Relaxed structures from a DFT study of these cases:
- a 2-atom Pt cluster on Ta(110)
- a single Pt adatom on Ta(110)
- a 3-atom Pt cluster on Ta(110)
- a 4-atom Pt cluster on Ta(110)
- a 5-atom Pt cluster on Ta(110)
- a 6-atom Pt cluster on Ta(110)

They can include metastable forms and reference structures, such as a clean host or a free molecule. Learned potentials proposed many of the starting structures, and made any amorphous part.

A slab (Pt6Ta96), relaxed in r2SCAN+rVV10 with the first 48 atoms held:
102
Lattice="11.4114 -8.0691 0 7.6076 10.7588 0 0 0 25.5" pbc="T T F"
Ta 7.608 -5.379 2
Ta 10.46 -5.379 2
Ta 3.804 -2.69 2
Ta 6.657 -2.69 2
Ta 9.51 -2.69 2
Ta 12.362 -2.69 2
Ta 0 0 2
Ta 2.853 0 2
Ta 5.706 0 2
Ta 8.559 0 2
Ta 11.411 0 2
Ta 14.264 0 2
Ta 1.902 2.69 2
Ta 4.755 2.69 2
Ta 7.608 2.69 2
Ta 10.46 2.69 2
Ta 13.313 2.69 2
Ta 16.166 2.69 2
Ta 3.804 5.379 2
Ta 6.657 5.379 2
Ta 9.51 5.379 2
Ta 12.362 5.379 2
Ta 5.706 8.069 2
Ta 8.559 8.069 2
Ta 9.51 -6.724 4.329
Ta 5.706 -4.035 4.329
Ta 8.559 -4.035 4.329
Ta 11.411 -4.035 4.329
Ta 1.902 -1.345 4.329
Ta 4.755 -1.345 4.329
Ta 7.608 -1.345 4.329
Ta 10.46 -1.345 4.329
Ta 13.313 -1.345 4.329
Ta 0.951 1.345 4.329
Ta 3.804 1.345 4.329
Ta 6.657 1.345 4.329
Ta 9.51 1.345 4.329
Ta 12.362 1.345 4.329
Ta 15.215 1.345 4.329
Ta 2.853 4.035 4.329
Ta 5.706 4.035 4.329
Ta 8.559 4.035 4.329
Ta 11.411 4.035 4.329
Ta 14.264 4.035 4.329
Ta 4.755 6.724 4.329
Ta 7.608 6.724 4.329
Ta 10.46 6.724 4.329
Ta 6.657 9.414 4.329
Ta 7.632 -5.357 6.622
Ta 10.494 -5.356 6.625
Ta 6.661 -2.688 6.643
Ta 9.522 -2.687 6.644
Ta 2.826 -0.021 6.622
Ta 5.68 -0.017 6.616
Ta 8.532 -0.02 6.619
Ta 11.379 -0.028 6.626
Ta 14.228 -0.022 6.627
Ta 18.983 2.668 6.625
Ta 3.838 5.403 6.627
Ta 6.688 5.408 6.626
Ta 9.535 5.401 6.62
Ta 12.386 5.397 6.617
Ta 8.545 8.068 6.644
Ta 11.406 8.07 6.643
Ta 12.381 -2.697 6.661
Ta 17.097 0.008 6.661
Ta 1.916 2.688 6.656
Ta 4.759 2.694 6.672
Ta 7.608 2.693 6.685
Ta 10.458 2.686 6.685
Ta 13.307 2.685 6.672
Ta 16.15 2.693 6.657
Ta 9.551 -6.638 8.912
Ta 8.558 -4.004 8.881
Ta 7.634 -1.352 8.895
Ta 10.476 -1.373 8.905
Ta 4.785 -1.346 8.883
Ta 13.306 -1.348 8.916
Ta 0.904 1.261 8.91
Ta 3.713 1.279 8.939
Ta 12.241 1.275 8.947
Ta 15.113 1.285 8.928
Ta 2.953 4.096 8.927
Ta 5.824 4.107 8.947
Ta 14.35 4.103 8.94
Ta 4.76 6.73 8.916
Ta 10.431 6.736 8.895
Ta 13.28 6.73 8.883
Ta 7.59 6.757 8.906
Ta 9.507 9.387 8.881
Ta 11.488 -4.077 8.972
Ta 6.543 1.265 8.954
Ta 9.389 1.266 8.951
Ta 17.988 1.389 8.97
Ta 8.675 4.117 8.952
Ta 11.52 4.118 8.954
Pt 1.98 2.637 10.763
Pt 4.846 2.661 10.815
Pt 7.641 2.678 10.815
Pt 10.424 2.704 10.815
Pt 13.217 2.722 10.816
Pt 16.078 2.747 10.764

A slab (Pt6Ta96), relaxed in RPBE with the first 48 atoms held:
102
Lattice="11.5673 -8.1793 0 7.7115 10.9058 0 0 0 25.8483" pbc="T T F"
Ta 7.712 -5.453 2.027
Ta 10.603 -5.452 2.027
Ta 3.856 -2.727 2.027
Ta 6.748 -2.727 2.027
Ta 9.64 -2.727 2.027
Ta 12.531 -2.727 2.027
Ta 0 0 2.027
Ta 2.892 0 2.027
Ta 5.784 0 2.027
Ta 8.676 0 2.027
Ta 11.567 0 2.027
Ta 14.459 0 2.027
Ta 1.928 2.727 2.027
Ta 4.82 2.727 2.027
Ta 7.712 2.727 2.027
Ta 10.603 2.727 2.027
Ta 13.495 2.727 2.027
Ta 16.387 2.727 2.027
Ta 3.856 5.452 2.027
Ta 6.748 5.452 2.027
Ta 9.64 5.452 2.027
Ta 12.531 5.452 2.027
Ta 5.784 8.179 2.027
Ta 8.676 8.179 2.027
Ta 9.64 -6.816 4.388
Ta 5.784 -4.09 4.388
Ta 8.676 -4.09 4.388
Ta 11.567 -4.09 4.388
Ta 1.928 -1.363 4.388
Ta 4.82 -1.363 4.388
Ta 7.712 -1.363 4.388
Ta 10.603 -1.363 4.388
Ta 13.495 -1.363 4.388
Ta 0.964 1.363 4.388
Ta 3.856 1.363 4.388
Ta 6.748 1.363 4.388
Ta 9.64 1.363 4.388
Ta 12.531 1.363 4.388
Ta 15.423 1.363 4.388
Ta 2.892 4.09 4.388
Ta 5.784 4.09 4.388
Ta 8.676 4.09 4.388
Ta 11.567 4.09 4.388
Ta 14.459 4.09 4.388
Ta 4.82 6.816 4.388
Ta 7.712 6.816 4.388
Ta 10.603 6.816 4.388
Ta 6.748 9.542 4.388
Ta 7.74 -5.433 6.713
Ta 10.64 -5.429 6.712
Ta 6.752 -2.725 6.734
Ta 9.651 -2.723 6.734
Ta 2.864 -0.02 6.713
Ta 5.756 -0.014 6.707
Ta 8.647 -0.017 6.71
Ta 11.535 -0.025 6.717
Ta 14.425 -0.02 6.72
Ta 1.945 2.726 6.749
Ta 16.37 2.727 6.749
Ta 19.243 2.703 6.712
Ta 3.889 5.473 6.72
Ta 6.78 5.478 6.717
Ta 9.668 5.469 6.71
Ta 12.559 5.467 6.707
Ta 8.664 8.176 6.734
Ta 11.563 8.178 6.734
Ta 12.549 -2.733 6.752
Ta 17.333 0.007 6.752
Ta 4.825 2.732 6.766
Ta 7.713 2.73 6.778
Ta 10.603 2.723 6.778
Ta 13.49 2.721 6.766
Ta 9.687 -6.736 9.021
Ta 8.681 -4.063 8.983
Ta 4.844 -1.358 8.986
Ta 7.733 -1.362 8.997
Ta 10.617 -1.386 9.005
Ta 13.492 -1.365 9.016
Ta 0.917 1.283 9.021
Ta 4.823 6.819 9.016
Ta 7.698 6.839 9.006
Ta 10.582 6.816 8.997
Ta 13.471 6.811 8.986
Ta 9.635 9.516 8.983
Ta 11.639 -4.128 9.075
Ta 3.761 1.303 9.061
Ta 6.628 1.289 9.075
Ta 9.516 1.288 9.071
Ta 12.41 1.296 9.067
Ta 15.322 1.309 9.055
Ta 18.244 1.402 9.074
Ta 2.993 4.143 9.055
Ta 14.555 4.15 9.061
Ta 5.905 4.157 9.067
Ta 8.799 4.165 9.072
Ta 11.687 4.164 9.075
Pt 1.953 2.687 10.919
Pt 16.36 2.767 10.919
Pt 4.905 2.702 10.97
Pt 7.746 2.714 10.97
Pt 10.568 2.739 10.97
Pt 13.409 2.752 10.97

A slab (Pt6Ta96), relaxed in PBEsol with the first 48 atoms held:
102
Lattice="11.3674 -8.038 0 7.5783 10.7173 0 0 0 25.4016" pbc="T T F"
Ta 7.579 -5.358 1.992
Ta 10.42 -5.358 1.992
Ta 3.789 -2.68 1.992
Ta 6.631 -2.68 1.992
Ta 9.473 -2.68 1.992
Ta 12.314 -2.68 1.992
Ta 0 0 1.992
Ta 2.842 0 1.992
Ta 5.684 0 1.992
Ta 8.526 0 1.992
Ta 11.367 0 1.992
Ta 14.209 0 1.992
Ta 1.895 2.68 1.992
Ta 4.737 2.68 1.992
Ta 7.579 2.68 1.992
Ta 10.42 2.68 1.992
Ta 13.262 2.68 1.992
Ta 16.104 2.68 1.992
Ta 3.789 5.358 1.992
Ta 6.631 5.358 1.992
Ta 9.473 5.358 1.992
Ta 12.314 5.358 1.992
Ta 5.684 8.038 1.992
Ta 8.526 8.038 1.992
Ta 9.473 -6.698 4.312
Ta 5.684 -4.019 4.312
Ta 8.526 -4.019 4.312
Ta 11.367 -4.019 4.312
Ta 1.895 -1.34 4.312
Ta 4.737 -1.34 4.312
Ta 7.579 -1.34 4.312
Ta 10.42 -1.34 4.312
Ta 13.262 -1.34 4.312
Ta 0.947 1.34 4.312
Ta 3.789 1.34 4.312
Ta 6.631 1.34 4.312
Ta 9.473 1.34 4.312
Ta 12.314 1.34 4.312
Ta 15.156 1.34 4.312
Ta 2.842 4.019 4.312
Ta 5.684 4.019 4.312
Ta 8.526 4.019 4.312
Ta 11.367 4.019 4.312
Ta 14.209 4.019 4.312
Ta 4.737 6.698 4.312
Ta 7.579 6.698 4.312
Ta 10.42 6.698 4.312
Ta 6.631 9.378 4.312
Ta 7.603 -5.339 6.592
Ta 10.456 -5.336 6.596
Ta 6.637 -2.679 6.613
Ta 9.487 -2.678 6.616
Ta 12.334 -2.687 6.633
Ta 2.818 -0.02 6.592
Ta 5.66 -0.016 6.589
Ta 8.499 -0.019 6.592
Ta 11.336 -0.026 6.599
Ta 14.175 -0.022 6.6
Ta 17.032 0.007 6.633
Ta 1.912 2.679 6.63
Ta 4.744 2.684 6.648
Ta 13.255 2.675 6.648
Ta 16.087 2.68 6.63
Ta 18.91 2.657 6.596
Ta 3.824 5.381 6.6
Ta 6.663 5.385 6.6
Ta 9.499 5.378 6.593
Ta 12.339 5.375 6.589
Ta 8.512 8.037 6.616
Ta 11.362 8.038 6.613
Ta 7.58 2.683 6.661
Ta 10.419 2.676 6.661
Ta 8.533 -3.994 8.834
Ta 4.762 -1.344 8.838
Ta 7.602 -1.349 8.849
Ta 10.397 6.708 8.849
Ta 13.237 6.703 8.838
Ta 9.466 9.352 8.834
Ta 9.52 -6.616 8.87
Ta 11.453 -4.065 8.929
Ta 10.437 -1.369 8.86
Ta 13.257 -1.345 8.87
Ta 0.899 1.257 8.869
Ta 3.697 1.269 8.906
Ta 6.512 1.257 8.923
Ta 9.346 1.259 8.919
Ta 12.185 1.269 8.916
Ta 15.048 1.28 8.897
Ta 17.912 1.385 8.929
Ta 2.95 4.079 8.896
Ta 5.814 4.09 8.916
Ta 8.654 4.1 8.919
Ta 11.487 4.101 8.923
Ta 14.302 4.09 8.906
Ta 4.742 6.704 8.87
Ta 7.562 6.728 8.86
Pt 1.997 2.607 10.725
Pt 16.001 2.751 10.726
Pt 4.835 2.645 10.778
Pt 7.615 2.666 10.777
Pt 10.385 2.692 10.777
Pt 13.165 2.713 10.778
